Relaxed point defects in GeSi4ClH2 (C2/m)

Each is one defect in a periodic cell, named by the atoms that it adds and removes. Nearby atoms may have rearranged, and its site needn't be the most stable one. Unless it was free, the lattice is the bulk crystal's, which may come from another functional.

H in place of one Si atom (Cl6Ge6H13Si23, charge -1), loosely relaxed in r2SCAN+rVV10:
48
Lattice="0.4606 -3.8835 -9.3881 -8.4995 -5.8252 -0.1276 -8.4995 5.8252 -0.1276" pbc="T T T"
Si -12.863 -5.875 -9.429
Si -12.877 -1.941 -9.434
Si -4.477 -3.861 -9.061
Ge -8.456 -5.862 -8.385
Ge -8.475 -1.941 -8.407
Ge -8.488 1.906 -8.421
Si -9.86 -7.795 -8.253
Si -9.81 -3.906 -8.188
Si -9.891 -0.019 -8.244
Si -13.887 -2.022 -7.293
Si -5.371 -0.039 -7.159
Si -6.679 1.879 -6.882
H -5.91 -4.782 -6.766
Si -6.755 -6.019 -6.723
Si -6.847 -1.778 -6.679
H -6.194 -3.103 -6.469
H -12.816 -2.055 -6.259
Cl -10.703 0.012 -6.313
Cl -10.574 -3.907 -6.242
Cl -2.197 -2.018 -6.206
H -4.319 0.016 -6.108
H -7.611 -1.399 -5.457
H -7.24 1.884 -5.499
H -7.414 -6.177 -5.396
H -9.145 -5.888 -4.21
H -9.098 -1.882 -4.166
H -9.158 1.921 -4.18
H -12.059 -3.875 -3.613
Cl -14.314 -1.973 -3.506
H -3.6 -1.97 -3.455
H -12.117 -0.02 -3.512
Cl -5.885 -3.891 -3.426
Cl -5.859 -0.005 -3.417
Si -9.75 -5.852 -2.847
Si -9.712 -1.944 -2.806
Si -9.743 1.937 -2.805
Si -11.014 -3.889 -2.551
Si -11.025 -0.017 -2.5
Si -2.559 -1.957 -2.39
Si -6.612 -3.898 -1.462
Si -6.493 -0.003 -1.401
Si -6.607 3.861 -1.443
Ge -7.974 -5.844 -1.262
Ge -7.928 -1.919 -1.225
Ge -7.945 1.896 -1.242
Si -12.035 -0.021 -0.358
Si -3.616 -1.868 -0.27
Si -3.571 1.85 -0.308

H in place of one Si atom (Cl6Ge6H13Si23, charge -3), loosely relaxed in r2SCAN+rVV10:
48
Lattice="0.4606 -3.8835 -9.3881 -8.4995 -5.8252 -0.1276 -8.4995 5.8252 -0.1276" pbc="T T T"
Si -12.827 -5.985 -9.463
Si -12.829 -1.79 -9.471
Ge -8.548 -5.874 -8.454
Ge -8.516 1.931 -8.457
Si -9.962 -7.802 -8.364
H -5.133 -3.876 -8.354
Ge -8.536 -1.916 -8.444
Si -9.954 0.007 -8.366
Si -9.88 -3.891 -8.235
Si -13.932 -1.911 -7.36
Si -5.426 -0.037 -7.225
Si -5.627 -3.886 -6.93
Si -6.693 1.934 -6.925
Si -6.838 -5.891 -6.795
Si -6.832 -1.882 -6.783
Cl -10.663 0.013 -6.355
Cl -10.63 -3.894 -6.261
H -12.906 -1.922 -6.278
Cl -2.156 -1.981 -6.225
H -4.401 -0.022 -6.143
H -4.496 -3.901 -5.965
H -7.223 1.935 -5.53
H -7.454 -6.065 -5.448
H -7.442 -1.709 -5.435
H -9.189 -5.826 -4.188
H -9.31 -1.924 -4.142
H -9.277 1.907 -4.145
H -12.032 -3.914 -3.573
Cl -14.367 -1.987 -3.512
H -3.526 -1.934 -3.455
H -12.149 0.007 -3.486
Cl -5.897 -3.826 -3.382
Cl -5.774 0.017 -3.361
Si -9.753 -5.83 -2.805
Si -9.803 -1.958 -2.732
Si -9.785 1.943 -2.738
Si -11.079 -3.912 -2.422
Si -11.091 -0.003 -2.433
Si -2.57 -1.936 -2.306
Si -6.651 -3.809 -1.401
Si -6.636 3.814 -1.408
Ge -7.928 -5.827 -1.272
Ge -7.935 -1.783 -1.253
Si -6.213 0 -1.219
Ge -7.925 1.79 -1.246
Si -3.756 -1.564 -0.276
Si -12.174 -0.006 -0.322
Si -3.769 1.541 -0.268

H in place of one Si atom (Cl6Ge6H13Si23, charge -5), loosely relaxed in r2SCAN+rVV10:
48
Lattice="0.4606 -3.8835 -9.3881 -8.4995 -5.8252 -0.1276 -8.4995 5.8252 -0.1276" pbc="T T T"
Si -13.062 -5.837 -9.508
Si -13.058 -1.903 -9.536
Si -3.378 -5.692 -9.071
Ge -8.437 -1.922 -8.73
Ge -8.491 -5.759 -8.632
Ge -8.523 1.988 -8.579
Si -9.887 -3.817 -8.358
Si -9.874 -7.689 -8.33
Si -9.783 -0.014 -8.215
H -3.954 -5.745 -7.577
Si -14.025 -1.891 -7.379
Si -5.41 -3.813 -7.311
Si -5.544 0.02 -7.209
Si -6.772 -5.722 -6.969
Si -6.819 -1.962 -6.96
Si -6.813 1.999 -6.927
Cl -10.626 -3.811 -6.361
H -12.938 -1.917 -6.358
H -4.385 0.03 -6.283
H -4.435 -3.806 -6.18
Cl -2.071 -1.925 -6.192
Cl -10.047 0.017 -6.101
H -7.396 -5.74 -5.606
H -7.509 -1.955 -5.642
H -7.499 2.019 -5.61
H -9.414 -5.831 -4.203
H -9.41 -1.976 -4.181
H -9.51 2.06 -4.203
Cl -6.195 0.082 -3.952
Cl -14.419 -1.898 -3.599
H -12.216 0.031 -3.559
H -12.21 -3.909 -3.499
Cl -5.97 -3.795 -3.49
H -3.765 -1.887 -3.088
Si -9.9 -5.86 -2.783
Si -9.81 -1.924 -2.741
Si -9.827 2.035 -2.74
Si -11.134 -3.862 -2.461
Si -11.121 0.047 -2.543
Si -2.676 -1.93 -2.051
Si -6.825 -3.677 -1.535
Ge -7.754 1.441 -1.543
Si -6.825 3.716 -1.534
Ge -7.959 -5.793 -1.393
Ge -7.787 -1.42 -1.436
Si -12.21 0.018 -0.434
Si -5.197 0.065 -0.196
Si -3.713 1.89 -0.223

H in place of one Si atom (Cl6Ge6H13Si23, charge +2, atomic moments summing to 0.5 μB), loosely relaxed in r2SCAN+rVV10:
48
Lattice="0.4606 -3.8835 -9.3881 -8.4995 -5.8252 -0.1276 -8.4995 5.8252 -0.1276" pbc="T T T"
Si -12.933 -5.854 -9.478
Si -12.947 -1.909 -9.477
H -6.225 -3.906 -8.862
Ge -8.457 1.932 -8.412
Ge -8.634 -5.887 -8.33
Ge -8.624 -1.885 -8.33
Si -9.909 -7.86 -8.153
Si -9.924 -3.88 -8.179
Si -9.911 0.079 -8.141
H -4.356 -3.91 -7.377
Si -5.832 -3.894 -7.276
Si -13.886 -1.931 -7.293
Si -5.368 -0.013 -7.172
Si -6.651 1.932 -6.863
Si -6.822 -5.945 -6.781
Si -6.801 -1.826 -6.792
Cl -10.769 -3.882 -6.285
H -12.808 -1.897 -6.273
Cl -10.882 0.152 -6.32
Cl -2.399 -2.121 -6.213
H -4.305 -0.037 -6.135
H -7.213 1.915 -5.479
H -7.383 -5.956 -5.403
H -7.335 -1.803 -5.402
H -9.035 -5.843 -4.277
H -8.969 -1.754 -4.243
H -8.948 1.789 -4.238
H -12.182 -3.892 -3.631
Cl -14.422 -2.041 -3.558
H -12.203 0.001 -3.613
Cl -5.943 -3.792 -3.455
H -3.686 -1.941 -3.479
Si -9.74 -1.876 -2.973
Si -9.724 1.882 -2.968
Si -9.712 -5.828 -2.948
Si -10.971 -3.843 -2.764
Si -2.471 -1.985 -2.617
Si -11.092 0.005 -2.623
Si -6.669 -3.874 -1.513
Si -6.66 3.863 -1.501
Ge -8.006 -5.834 -1.283
Ge -8.155 -2.044 -1.196
Si -6.966 -0.008 -1.152
Ge -8.142 2.036 -1.187
Cl -4.273 0.011 -0.659
Si -11.814 -3.686 -0.572
Si -12.055 0.002 -0.454
Si -3.331 -2.127 -0.425

H in place of one Si atom (Cl6Ge6H13Si23, charge -2, atomic moments summing to 0.5 μB), loosely relaxed in r2SCAN+rVV10:
48
Lattice="0.4606 -3.8835 -9.3881 -8.4995 -5.8252 -0.1276 -8.4995 5.8252 -0.1276" pbc="T T T"
Si -12.968 -5.844 -9.488
Si -12.977 -1.935 -9.479
Ge -8.57 -5.874 -8.5
Ge -8.571 -1.903 -8.497
Ge -8.635 1.927 -8.492
Si -10.034 -7.795 -8.369
Si -10.046 0.009 -8.365
Si -9.876 -3.889 -8.214
H -5.102 -3.869 -8.201
Si -14.017 -1.945 -7.333
Si -5.506 0 -7.216
Si -6.831 1.932 -6.933
Si -6.92 -5.918 -6.775
Si -5.735 -3.88 -6.822
Si -6.918 -1.841 -6.77
Cl -10.833 -0.004 -6.407
Cl -10.656 -3.882 -6.263
H -12.986 -2.016 -6.259
Cl -2.309 -1.971 -6.279
H -4.475 0.065 -6.143
H -4.624 -3.878 -5.836
H -7.369 1.914 -5.54
H -7.53 -6.116 -5.43
H -7.51 -1.623 -5.418
H -9.258 -5.841 -4.224
H -9.131 -1.823 -4.112
H -9.115 1.816 -4.12
H -11.96 -3.603 -3.689
H -3.461 -2.242 -3.572
Cl -14.438 -1.949 -3.517
H -12.041 -0.002 -3.53
Cl -5.976 -3.888 -3.37
Cl -5.294 0.003 -3.089
Si -9.869 -5.835 -2.862
Si -9.607 -1.886 -2.694
Si -9.599 1.873 -2.703
Si -11.015 -3.779 -2.55
Si -11.004 -0.005 -2.456
Si -2.517 -2.067 -2.43
Si -6.785 -3.846 -1.416
Si -6.761 3.838 -1.44
Ge -8.072 -5.836 -1.303
Ge -7.735 -1.665 -1.175
Ge -7.731 1.666 -1.176
Si -5.474 -0.004 -0.93
Si -3.771 -1.853 -0.437
Si -12.115 -0.004 -0.356
Si -3.766 1.833 -0.43

H in place of one Si atom (Cl6Ge6H13Si23, charge -4, atomic moments summing to 0.4 μB), loosely relaxed in r2SCAN+rVV10:
48
Lattice="0.4606 -3.8835 -9.3881 -8.4995 -5.8252 -0.1276 -8.4995 5.8252 -0.1276" pbc="T T T"
Si -13.03 -5.784 -9.479
Si -13.053 -1.899 -9.533
Si -3.35 -5.681 -9.38
Ge -8.449 -1.914 -8.67
Ge -8.568 -5.808 -8.586
Ge -8.562 1.956 -8.516
Si -9.936 -7.738 -8.288
Si -9.871 -3.811 -8.295
Si -9.867 -0.041 -8.256
H -4.034 -5.373 -7.907
Si -14.05 -1.897 -7.387
Si -5.467 -3.862 -7.349
Si -5.537 0.008 -7.194
Si -6.825 -5.758 -6.962
Si -6.83 -1.962 -6.929
Si -6.812 1.98 -6.901
H -12.945 -1.859 -6.383
Cl -10.654 -3.808 -6.323
H -4.453 -3.781 -6.258
Cl -2.156 -1.954 -6.17
Cl -10.387 -0.018 -6.199
H -4.428 0.031 -6.206
H -7.376 -5.764 -5.571
H -7.452 -1.93 -5.574
H -7.449 2.022 -5.558
H -9.385 -5.853 -4.184
H -9.361 -1.951 -4.183
H -9.371 1.975 -4.168
Cl -6.149 0.271 -3.7
Cl -14.348 -1.804 -3.551
H -12.139 0.119 -3.556
H -12.198 -3.889 -3.55
Cl -6.024 -3.819 -3.468
H -3.612 -2.092 -3.291
Si -9.898 -5.857 -2.777
Si -9.802 -1.941 -2.755
Si -9.673 1.926 -2.701
Si -11.142 -3.86 -2.496
Si -11.082 0.036 -2.507
Si -2.603 -2.012 -2.184
Si -6.842 -3.739 -1.508
Si -6.782 3.754 -1.511
Ge -7.861 -1.555 -1.358
Ge -7.6 1.415 -1.435
Ge -7.999 -5.827 -1.337
Si -12.166 0.048 -0.396
Si -5.279 0.146 -0.261
Si -3.725 1.93 -0.263

Cl in place of one Ge atom (Cl7Ge5H12Si24, charge +3), relaxed in r2SCAN+rVV10:
48
Lattice="0.4606 -3.8835 -9.3881 -8.4995 -5.8252 -0.1276 -8.4995 5.8252 -0.1276" pbc="T T T"
Si -12.916 -5.823 -9.387
Si -12.912 -1.956 -9.369
Si -4.45 -3.889 -9.211
Cl -8.415 1.902 -8.457
Ge -8.377 -5.758 -8.396
Ge -8.371 -2.029 -8.381
Si -10.016 -7.428 -8.197
Si -9.895 -3.891 -8.169
Si -9.99 -0.332 -8.187
Si -13.963 -1.932 -7.246
Si -5.455 -0.032 -7.129
Si -5.362 -3.894 -7.018
Si -6.733 1.924 -6.841
Si -6.697 -5.807 -6.718
Si -6.686 -1.981 -6.707
Cl -10.528 0.067 -6.28
Cl -10.618 -3.897 -6.24
H -12.95 -2.182 -6.176
Cl -2.065 -2.015 -6.168
H -4.428 0.216 -6.074
H -4.256 -3.907 -6.025
H -7.711 1.919 -5.718
H -7.382 -5.851 -5.394
H -7.355 -1.932 -5.377
H -9.163 -1.935 -4.217
H -9.176 1.94 -4.207
H -9.081 -5.839 -4.129
H -12.185 -3.894 -3.561
H -12.208 -0.011 -3.554
Cl -14.42 -1.912 -3.534
Cl -5.914 -3.977 -3.375
H -3.693 -1.942 -3.418
Cl -5.795 0.016 -3.382
Si -9.791 -1.925 -2.864
Si -9.844 -5.831 -2.838
Si -9.797 1.915 -2.848
Si -11.083 -3.858 -2.562
Si -11.108 -0.01 -2.552
Si -2.588 -1.978 -2.42
Ge -7.882 -5.823 -1.469
Si -6.599 -0.002 -1.477
Si -6.608 3.79 -1.457
Si -6.606 -3.795 -1.432
Ge -8.016 -1.902 -1.287
Ge -8.013 1.898 -1.276
Si -12.071 -0.007 -0.384
Si -3.605 -1.921 -0.279
Si -3.609 1.907 -0.296

Cl in place of one Ge atom (Cl7Ge5H12Si24, charge -3), loosely relaxed in r2SCAN+rVV10:
48
Lattice="0.4606 -3.8835 -9.3881 -8.4995 -5.8252 -0.1276 -8.4995 5.8252 -0.1276" pbc="T T T"
Si -12.955 -5.874 -9.581
Si -4.604 -3.885 -9.432
Ge -8.831 -6.098 -8.427
Ge -8.818 -1.687 -8.424
Si -9.88 -3.889 -8.263
Si -9.827 0.616 -8.323
Si -1.342 -2.563 -8.194
Si -13.804 -1.778 -7.454
Si -5.665 -3.886 -7.316
Si -5.312 -0.156 -7.286
Si -6.899 -5.895 -7.017
Si -6.896 -1.881 -7
Si -14.359 -3.869 -6.557
H -12.663 -1.412 -6.572
Cl -10.887 -3.885 -6.371
H -4.179 -0.501 -6.388
H -4.609 -3.9 -6.263
Cl -10.708 0.213 -6.342
Cl -2.255 -2.162 -6.232
Cl -7.91 1.967 -6.134
H -7.292 -5.926 -5.575
H -7.298 -1.87 -5.562
H -13.793 -3.852 -5.186
H -9.269 -1.981 -4.229
H -9.344 1.98 -4.171
H -8.989 -5.832 -4.017
H -12.167 -4.033 -3.658
Cl -14.603 -1.809 -3.555
H -12.236 0.001 -3.599
Cl -6.157 -3.93 -3.491
H -3.677 -1.792 -3.523
Cl -6.202 -0.08 -3.46
Si -9.885 -1.981 -2.869
Si -9.919 1.981 -2.809
Si -9.707 -5.832 -2.703
Si -11.135 -3.965 -2.581
Si -11.153 -0.012 -2.576
Si -2.654 -1.854 -2.44
Si -6.818 -3.993 -1.471
Si -6.898 -0.012 -1.471
Si -6.824 4.007 -1.433
Ge -8.172 -2.015 -1.21
Ge -8.155 2.01 -1.213
Ge -8.267 -5.813 -0.745
Si -12.118 -0.012 -0.434
Si -3.622 -1.856 -0.302
Si -3.627 1.859 -0.313
Si -13.403 1.984 -0.236

Cl in place of one Ge atom (Cl7Ge5H12Si24, charge -2, atomic moments summing to 0.5 μB), relaxed in r2SCAN+rVV10:
48
Lattice="0.4606 -3.8835 -9.3881 -8.4995 -5.8252 -0.1276 -8.4995 5.8252 -0.1276" pbc="T T T"
Si -12.937 -5.886 -9.553
Si -4.631 -3.885 -9.438
Ge -8.798 -6.114 -8.423
Ge -8.777 -1.678 -8.411
Si -9.898 -3.891 -8.261
Si -9.947 0.589 -8.272
Si -1.408 -2.602 -8.196
Si -13.79 -1.787 -7.436
Si -5.664 -3.886 -7.305
Si -5.289 -0.155 -7.252
Si -6.882 -5.903 -7
Si -6.877 -1.873 -6.969
Si -14.361 -3.87 -6.539
H -12.655 -1.433 -6.546
Cl -10.841 -3.889 -6.359
H -4.608 -3.9 -6.255
Cl -2.277 -2.206 -6.26
H -4.166 -0.49 -6.339
Cl -10.75 0.203 -6.313
Cl -7.91 1.966 -6.129
H -7.294 -5.932 -5.565
H -7.305 -1.868 -5.54
H -13.802 -3.848 -5.171
H -9.26 -1.975 -4.228
H -9.33 1.983 -4.161
H -8.997 -5.835 -4.088
H -12.176 -4.053 -3.676
H -12.248 0.003 -3.598
Cl -6.105 -3.901 -3.506
Cl -14.592 -1.797 -3.538
H -3.678 -1.766 -3.531
Cl -6.22 -0.06 -3.448
Si -9.891 -1.982 -2.875
Si -9.675 -5.826 -2.753
Si -9.929 1.988 -2.81
Si -11.129 -3.978 -2.617
Si -11.157 -0.011 -2.583
Si -2.644 -1.833 -2.459
Si -6.789 -3.962 -1.509
Si -6.926 -0.002 -1.472
Si -6.805 4.003 -1.427
Ge -8.174 -2.019 -1.217
Ge -8.163 2.031 -1.214
Ge -8.217 -5.773 -0.813
Si -12.124 -0.013 -0.439
Si -3.633 1.829 -0.354
Si -3.651 -1.845 -0.333
Si -13.403 1.983 -0.224

Cl in place of one Si atom (Cl7Ge6H12Si23, charge +1), loosely relaxed in r2SCAN+rVV10:
48
Lattice="0.4606 -3.8835 -9.3881 -8.4995 -5.8252 -0.1276 -8.4995 5.8252 -0.1276" pbc="T T T"
Si -12.912 -5.858 -9.37
Si -12.89 -1.906 -9.294
Ge -8.544 -5.817 -8.381
Ge -8.551 -1.971 -8.416
Ge -8.471 1.939 -8.354
Si -9.875 -7.797 -8.18
Si -9.867 0.02 -8.192
Si -9.915 -3.894 -8.138
H -4.769 -3.891 -8.09
Si -13.85 -1.892 -7.125
Si -5.368 -0.044 -7.066
Si -6.701 1.943 -6.761
Si -6.963 -1.774 -6.683
Si -6.956 -5.997 -6.643
Cl -10.779 0.041 -6.325
Cl -10.683 -3.877 -6.21
Cl -6.113 -3.878 -6.22
Cl -2.262 -2.014 -6.173
H -12.878 -1.886 -6.003
H -4.351 -0.065 -5.985
H -7.625 -1.598 -5.366
H -7.276 1.927 -5.387
H -7.615 -6.152 -5.321
H -9.097 -5.807 -4.156
H -9.121 1.81 -4.192
H -9.107 -1.829 -4.142
H -12.115 -3.868 -3.586
H -3.6 -1.91 -3.476
H -12.153 -0.055 -3.517
Cl -14.328 -1.956 -3.443
Cl -5.932 -0.011 -3.438
Cl -5.686 -3.861 -3.144
Si -9.741 -5.815 -2.809
Si -9.743 -1.911 -2.796
Si -9.759 1.901 -2.847
Si -11.021 -3.856 -2.577
Si -2.511 -1.964 -2.463
Si -11.085 -0.01 -2.482
Si -6.616 0.004 -1.474
Si -6.64 3.878 -1.4
Si -6.627 -3.878 -1.302
Ge -7.988 -5.824 -1.199
Ge -7.98 -1.928 -1.194
Ge -7.999 1.932 -1.237
Si -3.499 -1.977 -0.322
Si -12.101 -0.003 -0.327
Si -3.501 1.977 -0.315
Si -4.734 0.001 -0.095

Cl in place of one Si atom (Cl7Ge6H12Si23, charge +3), loosely relaxed in r2SCAN+rVV10:
48
Lattice="0.4606 -3.8835 -9.3881 -8.4995 -5.8252 -0.1276 -8.4995 5.8252 -0.1276" pbc="T T T"
Si -12.994 -5.821 -9.402
Si -12.995 -1.952 -9.39
Ge -8.414 1.944 -8.456
Ge -8.614 -5.811 -8.342
Ge -8.632 -1.973 -8.311
Si -9.869 -7.844 -8.244
Si -9.868 0.077 -8.249
Si -10.011 -3.899 -8.1
Cl -5.561 -3.886 -7.332
Si -13.884 -1.941 -7.2
Si -5.385 -0.008 -7.085
Si -6.817 -5.913 -6.799
Si -6.816 -1.86 -6.796
Si -6.738 1.935 -6.755
Cl -10.823 -3.915 -6.2
H -12.83 -1.846 -6.156
Cl -10.775 0.384 -6.239
H -2.284 -3.899 -6.12
Cl -2.243 -2.298 -6.113
H -4.334 -0.114 -6.039
H -7.074 -5.408 -5.425
H -7.048 -2.36 -5.418
H -7.417 1.93 -5.428
H -9.303 -5.839 -4.235
H -9.263 -1.949 -4.179
H -9.212 1.969 -4.111
H -12.316 -3.945 -3.515
Cl -14.43 -2.039 -3.514
H -12.301 -0.004 -3.505
Cl -5.865 -3.793 -3.364
H -3.804 -1.874 -3.384
Cl -6.103 0.021 -3.431
Si -9.862 -5.824 -2.851
Si -9.903 -1.941 -2.828
Si -9.898 1.942 -2.782
Si -11.176 -3.904 -2.56
Si -11.186 -0.004 -2.519
Si -2.672 -1.919 -2.418
Si -6.693 -3.861 -1.465
Si -6.837 0.002 -1.498
Si -6.703 3.865 -1.469
Ge -8.025 -5.821 -1.341
Ge -8.133 -1.975 -1.222
Ge -8.132 1.977 -1.183
Si -12.144 -0.004 -0.359
Si -3.625 -1.98 -0.241
Si -4.866 0.001 -0.199
Si -3.617 1.977 -0.245

Cl in place of one Si atom (Cl7Ge6H12Si23, charge -1), loosely relaxed in r2SCAN+rVV10:
48
Lattice="0.4606 -3.8835 -9.3881 -8.4995 -5.8252 -0.1276 -8.4995 5.8252 -0.1276" pbc="T T T"
Si -13.035 -5.81 -9.462
Si -3.365 -5.757 -9.387
Si -3.38 -2.054 -9.383
Si -13.025 -1.998 -9.444
Si -5.066 -3.904 -8.797
Ge -8.538 -1.984 -8.555
Ge -8.528 -5.795 -8.507
Si -9.938 -3.895 -8.297
Ge -8.628 1.915 -8.344
Si -9.908 -7.716 -8.198
Si -9.93 -0.082 -8.14
Si -6.426 -5.595 -7.376
Si -6.445 -2.226 -7.4
Si -14.034 -1.961 -7.33
Si -5.543 -0.039 -7.217
Si -6.817 1.913 -6.802
Cl -10.719 -3.901 -6.361
H -12.924 -1.902 -6.333
H -4.419 -0.093 -6.235
Cl -10.223 -0.37 -6.09
H -6.66 -5.08 -5.995
H -6.743 -2.733 -6.032
Cl -1.722 -1.589 -5.973
H -3.065 -2.944 -5.792
Cl -4.002 -3.881 -5.744
H -7.378 1.904 -5.422
H -9.593 2.132 -4.275
H -9.553 -2.253 -4.213
H -9.479 -5.788 -4.083
Cl -14.553 -1.849 -3.616
H -12.332 -0.06 -3.585
Cl -6.115 -3.967 -3.41
H -12.394 -3.924 -3.291
Cl -5.787 -0.041 -3.267
H -3.903 -1.936 -3.16
Si -10.033 1.976 -2.86
Si -10.014 -2.051 -2.814
Si -11.221 -0.039 -2.599
Si -1.497 -0.012 -2.563
Si -11.312 -3.945 -2.269
Si -2.801 -1.93 -2.162
Si -6.762 3.867 -1.523
Si -6.789 -3.905 -1.449
Ge -8.154 -1.954 -1.377
Si -6.796 -0.016 -1.439
Ge -8.154 1.925 -1.432
Ge -8.145 -5.855 -1.199
Si -12.164 -0.023 -0.452

Cl in place of one Si atom (Cl7Ge6H12Si23, charge -3), loosely relaxed in r2SCAN+rVV10:
48
Lattice="0.4606 -3.8835 -9.3881 -8.4995 -5.8252 -0.1276 -8.4995 5.8252 -0.1276" pbc="T T T"
Si -12.896 -1.894 -9.532
Si -13.101 -5.891 -9.387
Si -4.528 -3.908 -9.279
Ge -8.714 -6.01 -8.513
Ge -8.667 -2 -8.438
Si -9.948 -3.983 -8.218
Si -1.435 -2.277 -8.154
Si -9.716 0.179 -8.154
Ge -7.992 1.92 -7.926
Si -13.665 -1.467 -7.364
Si -5.92 0.091 -7.323
Si -5.617 -3.932 -7.171
Si -6.951 -5.858 -6.947
Si -6.86 -1.989 -6.92
H -12.545 -0.654 -6.848
Cl -10.427 -4.074 -6.172
Cl -2.35 -1.963 -6.243
H -4.888 0.105 -6.233
H -4.568 -4.06 -6.118
Cl -13.581 -3.073 -6.071
Cl -10.391 0.121 -6.146
H -7.424 -5.958 -5.535
H -7.412 -1.997 -5.53
H -7.553 1.006 -5.459
H -8.046 1.263 -4.862
H -9.373 -1.94 -4.191
H -9.067 -5.78 -4.008
H -12.172 -3.918 -3.59
Cl -6.015 -3.936 -3.468
Cl -14.629 -1.852 -3.494
H -12.246 -0.043 -3.408
H -3.665 -1.886 -3.297
Cl -5.858 -0.043 -3.328
Si -9.76 1.907 -3.103
Si -9.911 -1.934 -2.8
Si -9.792 -5.824 -2.698
Si -11.166 -3.917 -2.49
Si -11.115 0.075 -2.436
Si -2.516 -2.006 -2.35
Si -6.699 -3.913 -1.479
Si -6.749 0.01 -1.428
Si -6.806 3.892 -1.395
Ge -8.074 -1.972 -1.288
Ge -8.186 1.93 -1.294
Ge -8.099 -5.798 -1.012
Si -12.21 -0.082 -0.316
Si -3.503 -1.858 -0.2
Si -3.699 1.933 -0.243

Cl in place of one Si atom (Cl7Ge6H12Si23, charge -5), loosely relaxed in r2SCAN+rVV10:
48
Lattice="0.4606 -3.8835 -9.3881 -8.4995 -5.8252 -0.1276 -8.4995 5.8252 -0.1276" pbc="T T T"
Si -13.034 -5.915 -9.579
Si -13.022 -1.913 -9.475
Ge -8.501 -5.914 -8.669
Ge -8.441 -2.088 -8.609
Si -9.995 -7.749 -8.518
Ge -8.668 1.899 -8.462
Si -9.902 -3.992 -8.357
Si -9.888 -0.157 -8.442
Cl -4.069 -3.934 -7.513
Si -14.086 -1.78 -7.341
Si -5.542 0.017 -7.305
Si -6.782 2.01 -6.98
Si -6.841 -5.594 -6.936
Si -6.878 -1.866 -6.795
Cl -10.645 -3.929 -6.367
Cl -10.554 -0.366 -6.425
H -13.055 -1.855 -6.256
Cl -2.054 -1.678 -6.338
H -4.456 0.088 -6.283
Si -5.552 -3.684 -5.973
H -7.671 -5.993 -5.746
H -7.686 -1.393 -5.624
H -7.283 1.904 -5.574
H -4.55 -2.827 -5.172
H -9.372 -1.85 -4.254
H -9.191 -5.851 -4.197
H -9.224 1.688 -4.227
H -12.073 -3.806 -3.772
H -3.49 -2.245 -3.658
Cl -14.572 -1.958 -3.598
H -12.196 -0.009 -3.613
Cl -6.179 -4.064 -3.341
Cl -5.242 -0.16 -3.053
Si -9.852 -5.867 -2.856
Si -9.755 -1.951 -2.806
Si -9.679 1.798 -2.8
Si -11.098 -3.851 -2.643
Si -11.138 -0.046 -2.555
Si -2.51 -2.113 -2.523
Si -6.877 3.698 -1.484
Ge -7.821 -1.499 -1.396
Ge -7.741 1.392 -1.366
Ge -8.074 -5.857 -1.251
Si -6.903 -3.753 -1.329
Si -5.281 -0.117 -0.772
Si -3.649 -1.946 -0.469
Si -3.76 1.77 -0.487
Si -12.213 -0.037 -0.437

Cl in place of one Si atom (Cl7Ge6H12Si23, charge +2, atomic moments summing to 0.4 μB), loosely relaxed in r2SCAN+rVV10:
48
Lattice="0.4606 -3.8835 -9.3881 -8.4995 -5.8252 -0.1276 -8.4995 5.8252 -0.1276" pbc="T T T"
Si -12.969 -5.847 -9.398
Si -12.965 -1.918 -9.394
Ge -8.416 1.943 -8.47
Si -9.875 -7.83 -8.308
Ge -8.603 -5.805 -8.335
Ge -8.602 -1.978 -8.342
Si -9.861 0.055 -8.318
Si -10.001 -3.889 -8.131
Si -13.899 -1.894 -7.213
Si -5.401 -0.054 -7.085
Si -6.716 1.94 -6.791
Si -6.91 -5.931 -6.683
Cl -5.808 -3.902 -6.713
Si -6.908 -1.857 -6.694
Cl -10.792 0.364 -6.307
Cl -10.808 -3.877 -6.221
H -2.325 -3.911 -6.195
Cl -2.305 -2.322 -6.188
H -12.854 -1.838 -6.156
H -4.351 -0.102 -6.033
H -7.392 1.948 -5.462
H -7.405 -5.854 -5.287
H -7.41 -1.955 -5.303
H -9.241 -5.833 -4.246
H -9.154 -1.836 -4.161
H -9.124 1.852 -4.139
H -12.218 -3.902 -3.592
Cl -14.378 -2.047 -3.493
H -3.713 -1.924 -3.461
H -12.248 0 -3.52
Cl -6.206 0.019 -3.507
Cl -5.884 -3.768 -3.356
Si -9.828 -5.825 -2.874
Si -9.833 -1.915 -2.834
Si -9.824 1.917 -2.819
Si -11.103 -3.869 -2.607
Si -2.598 -1.956 -2.473
Si -11.151 -0.001 -2.512
Si -6.736 0.002 -1.497
Si -6.682 3.857 -1.454
Si -6.684 -3.846 -1.443
Ge -8.001 -5.82 -1.345
Ge -8.09 -1.937 -1.2
Ge -8.081 1.945 -1.195
Si -12.157 -0.001 -0.361
Si -3.59 -1.969 -0.335
Si -3.591 1.969 -0.339
Si -4.805 0.001 -0.226
